Relaxed structures from a DFT study of a free-standing 0.2 nm thick (0001) film of Co (P63/mmc); 1 atomic layer

They can include metastable forms, forms that only their symmetry keeps from distorting, and reference structures, such as a clean host or a free molecule. Many lattices were held, and may come from another functional.

A film (1 Co atom, net moment 1.8 μB), relaxed in PBEsol:
1
Lattice="2.454 0 0 1.227 2.1252 0 0 0 15" pbc="T T F"
Co 1.227 0.708 7.5
